Relaxed point defects in Lu3Pt (Pnma)

Each is one defect in a periodic cell, named by the atoms that it adds and removes. Nearby atoms may have rearranged, and its site needn't be the most stable one. Unless it was free, the lattice is the bulk crystal's, which may come from another functional.

One interstitial H atom (HLu12Pt4, net moment 0.7 μB), relaxed in r2SCAN with the lattice free:
17
Lattice="0.0283 -0.1716 6.2322 6.9556 -0.1759 6.2618 -0.0054 9.4724 -0.2453" pbc="T T T"
Lu 0.241 2.313 0.707
Pt 0.846 7.121 2.569
Lu 3.323 7.029 3.766
Lu 1.285 4.002 4.097
Lu 1.344 0.427 4.185
H 2.86 8.787 4.881
Lu 4.792 4.031 4.992
Lu 4.713 0.452 5.086
Pt 2.763 2.379 5.865
Pt 4.353 6.704 6.415
Lu 2.355 8.606 7.004
Lu 2.291 5.037 7.217
Lu 5.779 8.658 7.976
Lu 5.802 5.073 8.135
Lu 3.759 2.102 8.452
Pt 6.249 1.968 9.585
Lu 6.798 6.747 11.428
